Relaxed point defects in Al4SnO7 (Pmn21)

Each is one defect in a periodic cell, named by the atoms that it adds and removes. Nearby atoms may have rearranged, and its site needn't be the most stable one. Unless it was free, the lattice is the bulk crystal's, which may come from another functional.

Hf in place of one Al atom (Al31HfO56Sn8, charge +1), loosely relaxed in r2SCAN:
96
Lattice="0 -10.3546 0 0 -5.1773 9.9329 -12.64 0 0" pbc="T T T"
Al -3.125 -6.856 0.043
Al -3.114 -1.678 0.037
Al -11.142 -9.345 0.12
Al -9.57 -1.638 0.127
Al -11.176 -4.268 0.223
O -11.099 -0.735 0.246
O -0.048 -3.433 0.367
O -1.613 -0.808 0.415
O -1.657 -5.964 0.479
O -0.069 -8.73 0.595
O -4.561 -6.254 0.729
O -11.409 -5.945 0.69
O -2.832 -8.463 0.786
O -2.814 -3.289 0.765
O -4.508 -1.033 0.758
O -8.369 -6.134 0.875
O -9.97 -3.179 0.935
O -8.236 -0.93 0.876
O -9.931 -8.406 1.017
Sn -0.034 -1.63 1.637
Sn -0.24 -6.911 1.902
Al -4.846 -11.255 2.43
Al -4.868 -6.079 2.406
Al -3.29 -8.68 2.503
Al -3.249 -3.504 2.485
Al -7.888 -11.215 2.552
Al -7.941 -6.06 2.56
Al -9.447 -3.474 2.608
Al -9.429 -8.66 2.677
O -4.798 -9.537 2.846
O -4.768 -4.362 2.822
O -6.388 -6.784 2.945
O -7.929 -4.333 2.934
O -7.89 -9.494 2.962
O -6.356 -1.639 2.957
O -1.895 -9.312 3.247
O -1.851 -4.123 3.24
O -3.575 -1.909 3.244
O -3.605 -7.071 3.252
O -10.807 -4.241 3.284
O -9.187 -1.874 3.313
O -10.748 -9.402 3.443
O -9.133 -7.078 3.453
Sn -6.313 -8.622 4.193
Sn -6.298 -3.461 4.155
Al -3.051 -12.056 4.936
Al -1.541 -9.488 4.909
Al -1.517 -4.3 4.905
Al -9.535 -12.045 5.045
Al -3.126 -6.873 4.967
Al -11.108 -4.344 4.957
Al -11.139 -9.532 5.089
Al -9.578 -6.96 5.185
O -1.511 -11.226 5.258
O -1.586 -6.025 5.302
O -8.057 -11.319 5.515
O -11.037 -11.236 5.534
O -0.035 -8.778 5.49
O -11.069 -6.034 5.482
O -12.628 -3.616 5.472
O -4.334 -11.264 5.709
O -2.766 -8.454 5.747
O -4.468 -6.198 5.758
O -9.821 -3.343 5.766
O -2.753 -3.285 5.751
O -8.18 -6.326 5.892
O -9.965 -8.535 6.031
Sn -0.1 -6.917 6.642
Sn -0.082 -12.128 6.668
Al -7.557 -11.2 7.142
Al -4.623 -11.208 7.384
Al -4.771 -6.062 7.433
Al -3.171 -13.85 7.48
Al -9.287 -13.814 7.451
Al -3.173 -8.638 7.471
Al -7.829 -6.184 7.548
O -7.678 -9.529 7.709
Al -9.305 -8.849 7.668
O -6.135 -11.997 7.773
O -4.665 -9.51 7.865
O -7.942 -4.466 7.934
O -4.696 -4.34 7.852
O -8.76 -12.201 7.95
O -6.259 -6.813 8.009
O -1.797 -14.519 8.23
O -3.426 -12.237 8.231
O -1.817 -9.365 8.198
O -3.479 -7.045 8.234
O -9.089 -7.217 8.389
O -10.647 -13.778 8.547
O -10.308 -9.897 8.675
Sn -6.259 -13.768 9.089
Sn -6.214 -8.684 9.149
Hf -9.783 -11.919 9.682
Al -1.554 -14.627 9.92
Al -1.549 -9.457 9.883

Hf in place of one Al atom (Al31HfO56Sn8, charge -1), loosely relaxed in r2SCAN:
96
Lattice="0 -10.3546 0 0 -5.1773 9.9329 -12.64 0 0" pbc="T T T"
Al -3.16 -6.828 0.009
Al -3.227 -1.734 0.044
Al -9.605 -6.698 0.082
Al -9.178 -1.883 0.119
Hf -11.056 -9.743 0.267
O -1.632 -5.981 0.311
O -11.161 -5.88 0.273
O -0.107 -8.665 0.53
O -1.887 -0.731 0.489
O -0.111 -3.555 0.564
O -2.884 -8.424 0.769
O -4.503 -6.158 0.792
O -2.877 -3.332 0.771
O -7.593 -1.977 0.832
O -4.743 -1.339 0.776
O -8.258 -6.019 0.857
O -9.946 -3.296 0.857
O -9.489 -10.784 1.036
O -9.92 -8.189 0.96
Sn -0.045 -6.753 1.618
Sn -0.145 -1.6 1.703
Al -7.95 -11.32 2.304
Al -4.883 -11.312 2.467
Al -3.248 -8.657 2.493
Al -7.847 -6.048 2.515
Al -4.832 -6.047 2.463
Al -3.279 -3.526 2.502
Al -9.351 -8.67 2.558
Al -9.424 -3.552 2.56
O -7.832 -9.57 2.727
O -4.735 -9.581 2.767
O -6.332 -6.835 2.928
O -4.835 -4.322 2.867
O -7.884 -4.347 2.976
O -6.404 -11.881 3.114
O -1.852 -9.286 3.23
O -3.572 -1.916 3.25
O -10.756 -9.344 3.259
O -3.593 -7.083 3.279
O -10.722 -4.319 3.335
O -2.002 -4.34 3.265
O -9.128 -1.947 3.313
O -9.023 -7.111 3.376
Sn -6.319 -8.73 4.071
Sn -6.356 -3.388 4.24
Al -11.105 -9.481 4.93
Al -1.531 -9.461 4.897
Al -1.552 -4.352 4.91
Al -9.568 -12.085 5.029
Al -3.116 -12.068 4.966
Al -3.112 -6.87 4.987
Al -11.131 -4.366 4.985
Al -9.531 -6.88 5.061
O -11.083 -11.201 5.341
O -1.622 -11.175 5.334
O -12.637 -8.781 5.438
O -1.596 -6.046 5.388
O -0.027 -3.609 5.392
O -11.058 -6.063 5.461
O -4.53 -11.493 5.706
O -2.783 -8.47 5.723
O -4.493 -6.216 5.742
O -2.758 -3.293 5.745
O -8.225 -11.434 5.829
O -9.843 -8.497 5.775
O -8.164 -6.196 5.803
O -9.943 -3.302 5.854
Sn -0.047 -12.099 6.561
Sn -0.034 -7.004 6.74
Al -4.831 -11.21 7.373
Al -4.802 -6.047 7.409
Al -3.215 -13.811 7.464
Al -7.904 -11.208 7.498
Al -3.216 -8.65 7.451
Al -9.461 -8.631 7.524
Al -7.815 -6.035 7.456
Al -9.429 -13.853 7.554
O -4.647 -9.547 7.753
O -4.726 -4.323 7.814
O -6.352 -11.952 7.922
O -7.883 -4.309 7.86
O -8.085 -9.561 7.989
O -6.305 -6.674 8.064
O -1.838 -14.452 8.231
O -3.584 -12.232 8.226
O -1.774 -9.182 8.198
O -10.971 -9.033 8.22
O -3.557 -7.045 8.236
O -9.163 -12.261 8.325
O -9.052 -7.033 8.3
O -10.694 -4.381 8.342
Sn -6.282 -13.751 9.082
Sn -6.181 -8.325 9.595
Al -1.614 -14.608 9.919
Al -1.578 -9.43 9.878
Al -11.241 -9.322 9.886

Hf in place of one Al atom (Al31HfO56Sn8, charge -3), loosely relaxed in r2SCAN:
96
Lattice="0 -10.3546 0 0 -5.1773 9.9329 -12.64 0 0" pbc="T T T"
O -1.564 -5.734 0.017
Al -1.612 -9.334 0.066
Al -9.599 -6.775 0.056
Al -9.077 -1.906 0.114
O -11.103 -5.89 0.159
Hf -11.12 -9.823 0.308
Al -3.038 -1.526 0.256
O -0.033 -8.567 0.486
O -12.626 -3.573 0.631
O -2.947 -3.377 0.73
O -8.241 -6.101 0.823
O -4.513 -6.124 0.757
O -9.822 -3.348 0.809
O -2.929 -10.214 0.924
O -9.902 -8.259 0.938
O -2.465 -7.911 0.919
O -7.52 -1.895 0.871
O -4.775 -1.607 0.86
O -9.537 -10.867 1.039
Sn -0.409 -1.484 1.426
Sn -0.241 -6.692 1.502
Al -3.179 -8.843 2.297
Al -7.956 -11.324 2.358
Al -4.805 -6.11 2.442
Al -4.899 -11.341 2.487
Al -7.845 -6.074 2.477
Al -9.437 -3.569 2.549
Al -3.288 -3.538 2.474
Al -9.367 -8.668 2.556
O -7.859 -9.583 2.743
O -4.792 -9.602 2.727
O -6.336 -6.856 2.89
O -7.891 -4.374 2.95
O -4.835 -4.373 2.871
O -6.415 -11.898 3.175
O -10.775 -9.316 3.267
O -1.852 -9.252 3.31
O -3.672 -7.215 3.271
O -10.743 -4.31 3.314
O -2.019 -4.335 3.262
O -9.12 -1.985 3.319
O -3.62 -1.958 3.296
O -9.015 -7.114 3.359
Sn -6.258 -8.713 4.053
Sn -6.35 -3.437 4.232
Al -11.12 -9.51 4.929
Al -1.593 -4.425 4.916
Al -9.573 -12.153 5.03
Al -3.131 -12.084 4.989
Al -1.54 -9.481 4.954
Al -3.155 -6.957 4.957
Al -11.145 -4.441 4.968
Al -9.47 -6.92 5.066
O -11.056 -11.236 5.334
O -1.628 -11.215 5.351
O -1.71 -6.08 5.397
O -0.049 -3.666 5.359
O -10.912 -6.068 5.483
O -12.636 -8.912 5.576
O -4.515 -11.433 5.735
O -8.189 -11.563 5.807
O -9.834 -8.547 5.761
O -2.8 -8.516 5.781
O -8.021 -6.385 5.801
O -4.52 -6.352 5.817
O -2.765 -3.303 5.768
O -9.977 -3.353 5.862
Sn -0.04 -12.182 6.514
Sn -0.033 -7.307 7.174
Al -4.79 -11.151 7.406
Al -7.722 -6.104 7.448
Al -9.441 -13.963 7.549
Al -3.197 -13.784 7.493
Al -7.93 -11.289 7.476
Al -9.492 -8.622 7.504
Al -3.144 -8.481 7.527
Al -4.74 -6.026 7.476
O -7.855 -4.367 7.786
O -4.727 -4.279 7.776
O -6.326 -11.911 7.916
O -4.428 -9.546 7.905
O -8.273 -9.699 7.977
O -1.54 -8.782 8.15
O -3.569 -12.205 8.229
O -11.061 -8.834 8.221
O -6.229 -6.632 8.173
O -1.849 -14.404 8.302
O -9.134 -12.382 8.313
O -8.977 -7.069 8.298
O -3.491 -6.918 8.381
O -10.666 -4.482 8.39
Sn -6.283 -13.74 9.033
Sn -6 -8.24 9.799
Al -3.091 -11.777 9.892
Al -11.164 -9.337 9.892
Al -1.493 -9.174 9.854

Hf in place of one Al atom (Al31HfO56Sn8, charge -2, atomic moments summing to 0.6 μB), loosely relaxed in r2SCAN:
96
Lattice="0 -10.3546 0 0 -5.1773 9.9329 -12.64 0 0" pbc="T T T"
Al -3.149 -6.849 0.019
Al -3.261 -1.747 0.046
Al -9.627 -6.692 0.074
Al -9.419 -1.693 0.136
Hf -11.071 -9.782 0.242
O -1.638 -5.984 0.323
O -11.165 -5.844 0.26
O -0.13 -8.643 0.497
O -0.126 -3.533 0.54
O -1.913 -0.755 0.494
O -2.886 -8.446 0.781
O -4.509 -6.194 0.789
O -8.247 -6.044 0.826
O -2.9 -3.345 0.771
O -7.731 -1.87 0.76
O -4.752 -1.291 0.777
O -9.979 -8.162 0.94
O -9.948 -3.272 0.869
O -9.44 -10.58 1.275
Sn -12.638 -6.793 1.598
Sn -0.104 -1.554 1.671
Al -7.942 -11.312 2.306
Al -4.881 -11.314 2.471
Al -9.353 -8.82 2.47
Al -3.24 -8.671 2.509
Al -7.859 -6.101 2.491
Al -4.829 -6.067 2.459
Al -9.396 -3.561 2.54
Al -3.276 -3.536 2.503
O -7.756 -9.581 2.818
O -4.722 -9.592 2.814
O -6.326 -6.849 2.927
O -7.857 -4.381 2.926
O -4.822 -4.346 2.869
O -6.397 -11.946 3.066
O -10.765 -9.312 3.32
O -1.84 -9.281 3.255
O -9.007 -7.198 3.329
O -3.582 -7.088 3.282
O -10.657 -4.369 3.342
O -1.993 -4.334 3.27
O -9.093 -1.974 3.329
O -3.57 -1.927 3.252
Sn -6.315 -8.709 4.12
Sn -6.365 -3.433 4.209
Al -1.518 -9.463 4.921
Al -1.526 -4.364 4.908
Al -9.547 -12.076 5.029
Al -3.102 -12.083 4.967
Al -11.088 -9.48 4.978
Al -9.518 -6.921 5.006
Al -3.096 -6.873 4.989
Al -11.09 -4.388 4.986
O -1.615 -11.182 5.339
O -11.069 -11.209 5.364
O -1.577 -6.055 5.387
O -12.634 -3.631 5.382
O -12.629 -8.795 5.49
O -11.041 -6.092 5.453
O -4.52 -11.529 5.715
O -2.781 -8.472 5.733
O -4.473 -6.203 5.738
O -8.219 -11.397 5.836
O -9.814 -8.502 5.802
O -8.174 -6.177 5.754
O -9.916 -3.296 5.836
O -2.728 -3.302 5.752
Sn -0.029 -12.124 6.565
Sn -12.634 -7.002 6.764
Al -4.82 -11.226 7.379
Al -7.841 -6.014 7.417
Al -4.808 -6.049 7.402
Al -9.439 -13.813 7.549
Al -3.213 -13.825 7.464
Al -7.891 -11.183 7.505
Al -3.23 -8.658 7.459
Al -9.439 -8.598 7.553
O -4.655 -9.563 7.741
O -7.901 -4.29 7.843
O -4.735 -4.323 7.803
O -6.349 -11.955 7.922
O -8.044 -9.529 8.004
O -6.328 -6.654 8.025
O -1.854 -14.488 8.238
O -3.573 -12.247 8.232
O -1.791 -9.198 8.202
O -10.954 -9.043 8.212
O -3.574 -7.051 8.233
O -10.746 -14.632 8.301
O -9.161 -12.222 8.311
O -9.029 -7.013 8.288
Sn -6.296 -13.759 9.072
Sn -6.376 -8.288 9.572
Al -1.611 -14.636 9.928
Al -1.586 -9.436 9.883
Al -11.239 -9.282 9.888

Hf in place of one Al atom (Al31HfO56Sn8, atomic moments summing to 0.6 μB), loosely relaxed in r2SCAN:
96
Lattice="0 -10.3546 0 0 -5.1773 9.9329 -12.64 0 0" pbc="T T T"
Al -3.132 -6.875 0.02
Al -3.108 -1.701 0.005
Al -11.116 -9.326 0.14
Al -9.553 -1.628 0.155
Al -11.12 -4.315 0.253
O -1.607 -0.813 0.348
O -11.086 -0.725 0.25
O -1.648 -5.986 0.441
O -0.005 -3.479 0.367
O -0.058 -8.756 0.614
O -11.358 -6.012 0.649
O -4.55 -6.247 0.729
O -2.813 -8.473 0.769
O -2.765 -3.298 0.755
O -4.503 -1.127 0.771
O -8.248 -0.896 0.931
O -8.415 -5.928 0.962
O -9.955 -3.168 0.962
O -9.94 -8.386 1.064
Sn -0.027 -1.638 1.585
Sn -0.197 -6.919 1.854
Al -4.846 -11.274 2.426
Al -4.861 -6.074 2.403
Al -3.279 -8.696 2.478
Al -3.234 -3.502 2.47
Al -7.898 -11.204 2.613
Al -7.944 -6.007 2.627
Al -9.436 -3.47 2.632
Al -9.417 -8.643 2.704
O -4.785 -9.553 2.831
O -4.75 -4.361 2.825
O -6.389 -6.766 2.945
O -7.878 -9.475 2.994
O -6.358 -1.637 2.978
O -7.919 -4.293 3.055
O -1.892 -9.34 3.231
O -3.6 -7.088 3.232
O -1.845 -4.147 3.223
O -10.801 -4.281 3.26
O -9.227 -1.862 3.324
O -3.567 -1.917 3.251
O -10.727 -9.391 3.479
O -9.128 -7.062 3.482
Sn -6.287 -8.604 4.201
Sn -6.254 -3.429 4.21
Al -1.541 -9.506 4.893
Al -11.112 -4.357 4.934
Al -1.526 -4.314 4.891
Al -3.077 -12.068 4.954
Al -3.144 -6.905 4.955
Al -9.533 -12.04 5.068
Al -11.142 -9.535 5.114
Al -9.585 -6.962 5.208
O -1.544 -11.23 5.278
O -1.618 -6.036 5.308
O -8.004 -11.313 5.417
O -12.632 -3.632 5.445
O -11.042 -11.237 5.543
O -0.046 -8.782 5.482
O -11.08 -6.039 5.484
O -4.411 -11.343 5.714
O -2.769 -8.485 5.728
O -4.533 -6.317 5.725
O -9.834 -3.357 5.737
O -2.738 -3.293 5.737
O -8.171 -6.361 5.907
O -9.99 -8.523 6.062
Sn -0.118 -6.928 6.642
Sn -0.097 -12.163 6.685
Al -7.58 -11.165 7.071
Al -9.309 -13.793 7.431
Al -4.677 -11.261 7.401
Al -4.772 -6.055 7.409
Al -3.164 -13.863 7.478
Al -3.175 -8.664 7.455
O -7.674 -9.493 7.639
Al -7.81 -6.159 7.557
O -8.914 -12.092 7.748
Al -9.299 -8.819 7.686
O -6.22 -11.948 7.835
O -4.659 -9.543 7.841
O -4.615 -4.383 7.779
O -7.976 -4.45 7.905
O -6.254 -6.828 8.002
O -1.711 -14.428 8.2
O -3.418 -12.227 8.208
O -1.794 -9.348 8.18
O -3.478 -7.072 8.208
O -9.063 -7.196 8.417
O -10.632 -13.781 8.561
O -10.258 -9.878 8.697
Sn -6.208 -8.688 9.109
Sn -6.625 -13.589 9.385
Hf -9.628 -11.941 9.678
Al -1.533 -14.621 9.889
Al -1.515 -9.478 9.862

Hf in place of one Al atom (Al31HfO56Sn8, charge +1), loosely relaxed in HSE06:
96
Lattice="0 -10.3546 0 0 -5.1773 9.9329 -12.64 0 0" pbc="T T T"
Al -3.127 -6.858 0.049
Al -3.111 -1.679 0.04
Al -11.137 -9.346 0.119
Al -9.564 -1.638 0.131
Al -11.174 -4.265 0.213
O -11.088 -0.733 0.246
O -0.046 -3.435 0.362
O -1.611 -0.808 0.415
O -1.658 -5.965 0.473
O -0.063 -8.729 0.586
O -4.561 -6.26 0.736
O -11.395 -5.94 0.69
O -2.825 -8.462 0.791
O -2.805 -3.287 0.77
O -4.5 -1.034 0.762
O -8.389 -6.148 0.877
O -9.97 -3.181 0.938
O -8.227 -0.937 0.876
O -9.937 -8.395 1.019
Sn -0.028 -1.632 1.623
Sn -0.244 -6.909 1.883
Al -4.837 -11.253 2.429
Al -4.867 -6.079 2.409
Al -7.88 -11.215 2.547
Al -3.285 -8.677 2.508
Al -3.247 -3.504 2.489
Al -7.943 -6.062 2.556
Al -9.446 -3.474 2.611
Al -9.429 -8.657 2.678
O -4.791 -9.537 2.845
O -4.763 -4.364 2.822
O -6.39 -6.781 2.94
O -7.929 -4.336 2.926
O -7.892 -9.496 2.957
O -6.348 -1.632 2.955
O -1.852 -4.117 3.244
O -3.574 -1.911 3.248
O -1.896 -9.312 3.252
O -3.607 -7.072 3.258
O -10.801 -4.234 3.293
O -9.171 -1.877 3.317
O -10.746 -9.392 3.446
O -9.13 -7.077 3.456
Sn -6.297 -3.459 4.135
Sn -6.312 -8.621 4.179
Al -3.052 -12.058 4.94
Al -1.543 -9.488 4.91
Al -1.52 -4.299 4.907
Al -9.537 -12.044 5.045
Al -3.127 -6.874 4.972
Al -11.108 -4.343 4.96
Al -11.138 -9.532 5.087
Al -9.582 -6.96 5.188
O -1.515 -11.225 5.258
O -1.589 -6.023 5.297
O -8.064 -11.323 5.525
O -11.042 -11.236 5.526
O -0.034 -8.783 5.488
O -11.07 -6.032 5.482
O -12.63 -3.62 5.469
O -4.334 -11.27 5.712
O -2.765 -8.454 5.751
O -4.467 -6.202 5.762
O -9.829 -3.337 5.776
O -2.754 -3.286 5.757
O -8.185 -6.331 5.894
O -9.97 -8.534 6.035
Sn -0.107 -6.919 6.623
Sn -0.085 -12.132 6.652
Al -7.564 -11.2 7.147
Al -4.627 -11.211 7.383
Al -4.775 -6.064 7.431
Al -3.174 -13.852 7.485
Al -9.288 -13.81 7.456
Al -3.174 -8.638 7.475
Al -7.835 -6.18 7.546
O -7.681 -9.532 7.718
Al -9.305 -8.848 7.669
O -6.139 -11.996 7.767
O -4.698 -4.344 7.85
O -4.664 -9.513 7.861
O -7.945 -4.464 7.933
O -8.76 -12.201 7.97
O -6.266 -6.81 8.004
O -1.802 -14.515 8.236
O -3.437 -12.241 8.237
O -1.822 -9.365 8.201
O -3.488 -7.048 8.24
O -9.09 -7.219 8.392
O -10.64 -13.769 8.555
O -10.306 -9.897 8.673
Sn -6.254 -13.77 9.07
Sn -6.209 -8.677 9.136
Hf -9.792 -11.926 9.689
Al -1.55 -14.627 9.921
Al -1.548 -9.459 9.881

Hf in place of one Al atom (Al31HfO56Sn8, charge -1), loosely relaxed in HSE06:
96
Lattice="0 -10.3546 0 0 -5.1773 9.9329 -12.64 0 0" pbc="T T T"
Al -3.144 -6.882 0.024
Al -3.102 -1.722 -0.001
Al -11.118 -9.303 0.13
Al -9.559 -1.619 0.157
O -11.087 -0.708 0.235
Al -11.102 -4.339 0.251
O -1.607 -0.813 0.319
O -1.64 -6.008 0.433
O -12.635 -3.495 0.363
O -0.06 -8.764 0.63
O -11.362 -6.029 0.634
O -4.505 -6.165 0.744
O -2.819 -8.481 0.769
O -2.736 -3.306 0.765
O -4.487 -1.179 0.791
O -8.494 -5.788 0.989
O -9.978 -3.147 0.976
O -8.267 -0.894 0.956
O -9.985 -8.351 1.079
Sn -0.017 -1.649 1.548
Sn -0.169 -6.91 1.838
Al -4.843 -11.278 2.429
Al -4.854 -6.055 2.407
Al -3.281 -8.702 2.476
Al -3.23 -3.501 2.476
Al -7.907 -11.196 2.634
Al -7.954 -5.969 2.62
Al -9.433 -3.464 2.638
Al -9.426 -8.624 2.694
O -4.77 -9.569 2.856
O -6.399 -6.745 2.904
O -4.739 -4.353 2.863
O -7.889 -9.459 2.981
O -6.36 -1.627 2.982
O -7.912 -4.269 3.101
O -1.899 -9.349 3.23
O -3.609 -7.098 3.231
O -1.84 -4.146 3.223
O -10.786 -4.282 3.274
O -9.227 -1.862 3.347
O -3.562 -1.919 3.264
O -10.724 -9.37 3.483
O -9.116 -7.049 3.48
Sn -6.294 -8.581 4.185
Sn -6.252 -3.397 4.234
Al -1.531 -9.516 4.882
Al -11.091 -4.359 4.943
Al -1.514 -4.319 4.884
Al -3.071 -12.073 4.965
Al -3.148 -6.934 4.955
Al -9.517 -12.041 5.104
Al -11.133 -9.54 5.11
Al -9.574 -6.965 5.203
O -1.54 -11.23 5.278
O -1.635 -6.04 5.305
O -7.98 -11.295 5.384
O -12.618 -3.653 5.447
O -11.046 -11.242 5.523
O -0.038 -8.789 5.473
O -11.067 -6.043 5.488
O -4.414 -11.387 5.734
O -2.749 -8.507 5.732
O -4.566 -6.423 5.714
O -9.823 -3.365 5.748
O -2.696 -3.287 5.739
O -8.15 -6.408 5.906
O -9.994 -8.517 6.053
Sn -0.12 -6.936 6.611
Sn -0.084 -12.181 6.686
Al -7.606 -11.146 7.055
Al -4.717 -11.307 7.418
Al -4.758 -6.097 7.395
Al -3.118 -13.869 7.481
Al -9.296 -13.766 7.457
Al -3.17 -8.71 7.454
O -9.025 -12.013 7.648
O -7.687 -9.472 7.626
Al -7.797 -6.159 7.552
Al -9.303 -8.789 7.681
O -4.491 -4.462 7.719
O -6.278 -11.91 7.85
O -4.658 -9.575 7.829
O -7.999 -4.469 7.878
O -6.25 -6.847 7.997
O -1.641 -14.37 8.205
O -3.43 -12.245 8.216
O -1.785 -9.375 8.186
O -3.478 -7.126 8.212
O -9.064 -7.176 8.422
O -10.643 -13.766 8.553
O -10.288 -9.811 8.671
Sn -6.206 -8.711 9.082
Sn -6.863 -13.558 9.521
Hf -9.551 -11.948 9.661
Al -1.528 -14.613 9.891
Al -1.503 -9.502 9.866

Hf in place of one Al atom (Al31HfO56Sn8, atomic moments summing to 0.5 μB), relaxed in HSE06:
96
Lattice="0 -10.3546 0 0 -5.1773 9.9329 -12.64 0 0" pbc="T T T"
Al -3.133 -6.88 0.028
Al -3.105 -1.703 0.01
Al -11.11 -9.328 0.135
Al -11.121 -4.312 0.239
Al -9.549 -1.628 0.154
O -11.078 -0.724 0.253
O -1.649 -5.988 0.44
O -0.006 -3.481 0.362
O -1.604 -0.812 0.351
O -0.048 -8.752 0.609
O -11.348 -6.01 0.637
O -4.549 -6.255 0.737
O -2.805 -8.476 0.776
O -2.759 -3.297 0.764
O -4.494 -1.129 0.78
O -8.236 -0.905 0.923
O -8.43 -5.944 0.952
O -9.956 -3.17 0.958
O -9.941 -8.374 1.058
Sn -0.025 -1.645 1.577
Sn -0.2 -6.913 1.842
Al -4.837 -11.273 2.431
Al -4.857 -6.075 2.407
Al -3.275 -8.694 2.484
Al -3.234 -3.503 2.477
Al -7.889 -11.205 2.6
Al -7.943 -6.011 2.615
Al -9.434 -3.471 2.629
Al -9.418 -8.639 2.699
O -4.778 -9.554 2.836
O -4.746 -4.364 2.826
O -6.39 -6.768 2.931
O -7.882 -9.476 2.979
O -7.918 -4.298 3.044
O -6.351 -1.631 2.976
O -1.895 -9.34 3.239
O -3.601 -7.091 3.24
O -1.848 -4.143 3.231
O -10.794 -4.271 3.265
O -9.211 -1.863 3.323
O -3.567 -1.92 3.261
O -10.726 -9.379 3.476
O -9.122 -7.061 3.48
Sn -6.288 -8.604 4.186
Sn -6.254 -3.427 4.191
Al -1.541 -9.507 4.896
Al -11.111 -4.354 4.933
Al -1.528 -4.312 4.896
Al -3.077 -12.071 4.964
Al -3.144 -6.909 4.963
Al -9.534 -12.037 5.063
Al -11.138 -9.532 5.107
Al -9.586 -6.957 5.206
O -1.544 -11.229 5.281
O -1.619 -6.035 5.304
O -8.012 -11.317 5.428
O -12.631 -3.634 5.445
O -11.044 -11.235 5.534
O -0.042 -8.786 5.481
O -11.078 -6.034 5.483
O -4.406 -11.348 5.726
O -2.765 -8.488 5.735
O -4.533 -6.331 5.731
O -9.84 -3.349 5.742
O -2.733 -3.292 5.748
O -8.178 -6.355 5.908
O -9.991 -8.519 6.059
Sn -0.124 -6.927 6.624
Sn -0.1 -12.165 6.671
Al -7.59 -11.161 7.078
Al -9.313 -13.789 7.433
Al -4.683 -11.265 7.409
Al -4.77 -6.057 7.41
Al -3.163 -13.869 7.489
Al -3.176 -8.668 7.461
Al -7.817 -6.155 7.555
O -7.68 -9.493 7.65
Al -9.299 -8.814 7.683
O -8.922 -12.089 7.766
O -6.232 -11.937 7.842
O -4.659 -9.546 7.845
O -4.602 -4.394 7.783
O -7.988 -4.449 7.909
O -6.261 -6.823 7.997
O -1.708 -14.422 8.209
O -3.428 -12.234 8.219
O -1.796 -9.351 8.186
O -3.487 -7.082 8.218
O -9.069 -7.194 8.416
O -10.627 -13.774 8.566
O -10.267 -9.868 8.686
Sn -6.206 -8.681 9.1
Sn -6.639 -13.587 9.353
Hf -9.644 -11.946 9.68
Al -1.526 -14.62 9.893
Al -1.518 -9.481 9.865

N in place of one O atom (Al32NO55Sn8, charge -1), loosely relaxed in r2SCAN:
96
Lattice="0 -10.3546 0 0 -5.1773 9.9329 -12.64 0 0" pbc="T T T"
Al -11.059 -9.502 0.004
Al -3.114 -6.873 0.049
Al -11.105 -4.382 0.048
Al -3.103 -1.686 0.038
Al -9.472 -6.877 0.084
Al -9.525 -1.744 0.069
O -1.723 -5.941 0.314
O -11.026 -0.877 0.385
O -1.584 -0.841 0.36
O -10.895 -6.023 0.52
O -12.62 -3.562 0.472
O -12.599 -8.918 0.606
O -9.736 -8.532 0.757
O -2.766 -8.494 0.809
O -4.579 -6.384 0.794
O -8.009 -6.323 0.788
O -9.845 -3.317 0.847
O -2.77 -3.268 0.804
O -8.144 -1.077 0.811
O -4.472 -1.021 0.803
Sn -12.626 -1.747 1.635
Sn -12.492 -7.67 2.416
Al -7.852 -11.238 2.48
Al -4.784 -11.223 2.471
Al -9.448 -8.632 2.527
Al -3.198 -8.616 2.526
Al -7.796 -6.074 2.464
Al -4.796 -6.077 2.454
Al -3.207 -3.484 2.512
Al -9.399 -3.501 2.554
O -7.855 -4.343 2.845
O -4.743 -4.342 2.809
O -7.943 -9.528 2.92
O -4.686 -9.512 2.917
O -6.312 -1.574 2.99
O -6.293 -6.776 3.057
N -11.064 -9.014 3.188
O -1.751 -9.164 3.303
O -9.04 -7.045 3.301
O -3.528 -7.034 3.3
O -1.879 -4.13 3.335
O -9.087 -1.897 3.314
O -3.545 -1.89 3.293
O -10.74 -4.149 3.353
Sn -6.296 -3.462 4.129
Sn -6.334 -8.633 4.197
Al -11.171 -9.411 4.928
Al -3.11 -12.059 5.015
Al -9.565 -12.032 5.022
Al -1.555 -9.442 5.005
Al -9.58 -6.885 5.001
Al -3.111 -6.839 5.022
Al -11.115 -4.3 5.003
Al -1.529 -4.292 4.989
O -1.607 -11.169 5.34
O -11.079 -11.148 5.316
O -11.094 -6.026 5.397
O -1.594 -6.009 5.428
O -0.004 -3.564 5.487
O -0.049 -8.748 5.583
O -8.194 -11.355 5.766
O -4.48 -11.372 5.751
O -9.878 -8.476 5.798
O -2.857 -8.46 5.761
O -8.234 -6.182 5.777
O -4.489 -6.168 5.758
O -9.883 -3.256 5.82
O -2.792 -3.283 5.8
Sn -12.63 -12.048 6.647
Sn -0.015 -6.895 6.757
Al -7.852 -11.227 7.433
Al -4.8 -11.234 7.424
Al -7.88 -6.049 7.439
Al -4.833 -6.029 7.426
Al -9.424 -13.825 7.532
Al -3.232 -13.832 7.518
Al -9.432 -8.675 7.516
Al -3.246 -8.62 7.502
O -7.888 -9.508 7.848
O -6.326 -11.947 7.93
O -4.736 -9.518 7.859
O -6.348 -6.779 7.918
O -7.909 -4.335 7.868
O -4.754 -4.325 7.86
O -1.83 -14.467 8.244
O -1.798 -9.139 8.214
O -10.807 -14.503 8.252
O -9.079 -12.233 8.271
O -3.571 -12.242 8.25
O -10.776 -9.348 8.298
O -9.099 -7.081 8.277
O -3.593 -7.033 8.258
Sn -6.332 -8.609 9.13
Sn -6.33 -13.754 9.175
Al -1.495 -14.646 9.911
Al -1.509 -9.472 9.886
